Relaxed surfaces of Hf (P63/mmc)

Miller indices refer to the conventional cell with roughly a = 3.2 Å, c = 5.0 Å. A slab's termination, or an adsorbate's site, needn't be the most stable one. Unless it was free, the lattice is the bulk crystal's, which may come from another functional.

A (0001) slab (Hf4), relaxed in RPBE:
4
Lattice="3.233 0 0 -1.6165 2.7999 0 0 0 22.6705" pbc="T T F"
Hf 0 1.867 7.611
Hf 1.617 0.933 9.987
Hf 0 1.867 12.683
Hf 1.617 0.933 15.059

A (0001) slab with H added as an adsorbate (HHf16), relaxed in RPBE with the first 8 atoms held:
17
Lattice="6.4661 0 0 -3.233 5.5998 0 0 0 22.6705" pbc="T T F"
Hf 0 1.867 6.361
Hf 3.233 1.867 6.361
Hf -1.617 4.666 6.361
Hf 1.617 4.666 6.361
Hf 1.617 0.933 8.737
Hf 4.85 0.933 8.737
Hf 0 3.733 8.737
Hf 3.233 3.733 8.737
Hf 0 1.867 11.407
Hf 3.233 1.859 11.436
Hf -1.61 4.67 11.436
Hf 1.61 4.67 11.436
Hf 1.579 0.955 13.85
Hf 4.887 0.955 13.85
Hf 0 3.689 13.85
Hf 3.233 3.733 13.795
H 0 1.867 14.938

A (0001) slab with H added as an adsorbate (HHf16), relaxed in RPBE with the first 8 atoms held:
17
Lattice="6.4661 0 0 -3.233 5.5998 0 0 0 22.6705" pbc="T T F"
Hf 0 1.867 6.361
Hf 3.233 1.867 6.361
Hf -1.617 4.666 6.361
Hf 1.617 4.666 6.361
Hf 1.617 0.933 8.737
Hf 4.85 0.933 8.737
Hf 0 3.733 8.737
Hf 3.233 3.733 8.737
Hf 0 1.863 11.439
Hf 3.233 1.867 11.421
Hf -1.619 4.668 11.439
Hf 1.619 4.668 11.439
Hf 1.62 0.935 13.835
Hf 4.846 0.935 13.835
Hf 0 3.733 13.799
Hf 3.233 3.729 13.835
H 0 0 14.894

A (0001) slab with OH added as an adsorbate (HHf16O), relaxed in RPBE with the first 8 atoms held:
18
Lattice="6.4661 0 0 -3.233 5.5998 0 0 0 22.6705" pbc="T T F"
Hf 0 1.867 6.361
Hf 3.233 1.867 6.361
Hf -1.617 4.666 6.361
Hf 1.617 4.666 6.361
Hf 1.617 0.933 8.737
Hf 4.85 0.933 8.737
Hf 0 3.733 8.737
Hf 3.233 3.733 8.737
Hf 0 1.849 11.44
Hf 3.233 1.869 11.407
Hf -1.633 4.677 11.443
Hf 1.633 4.677 11.442
Hf 1.655 0.956 13.844
Hf 4.811 0.956 13.845
Hf 0 3.732 13.764
Hf 3.234 3.687 13.846
O 0.001 0.001 15.096
H 0.001 0.007 16.069

A (0001) slab with OH added as an adsorbate (HHf16O), relaxed in RPBE with the first 8 atoms held:
18
Lattice="6.4661 0 0 -3.233 5.5998 0 0 0 22.6705" pbc="T T F"
Hf 0 1.867 6.361
Hf 3.233 1.867 6.361
Hf -1.617 4.666 6.361
Hf 1.617 4.666 6.361
Hf 1.617 0.933 8.737
Hf 4.85 0.933 8.737
Hf 0 3.733 8.737
Hf 3.233 3.733 8.737
Hf 3.233 1.836 11.421
Hf -1.59 4.683 11.423
Hf 1.589 4.683 11.418
Hf 0.001 1.867 11.479
Hf 3.229 3.735 13.701
Hf 1.627 0.929 13.902
Hf 4.842 0.926 13.902
Hf 0.005 3.744 13.901
O -0.008 1.87 15.221
H -0.01 1.874 16.194
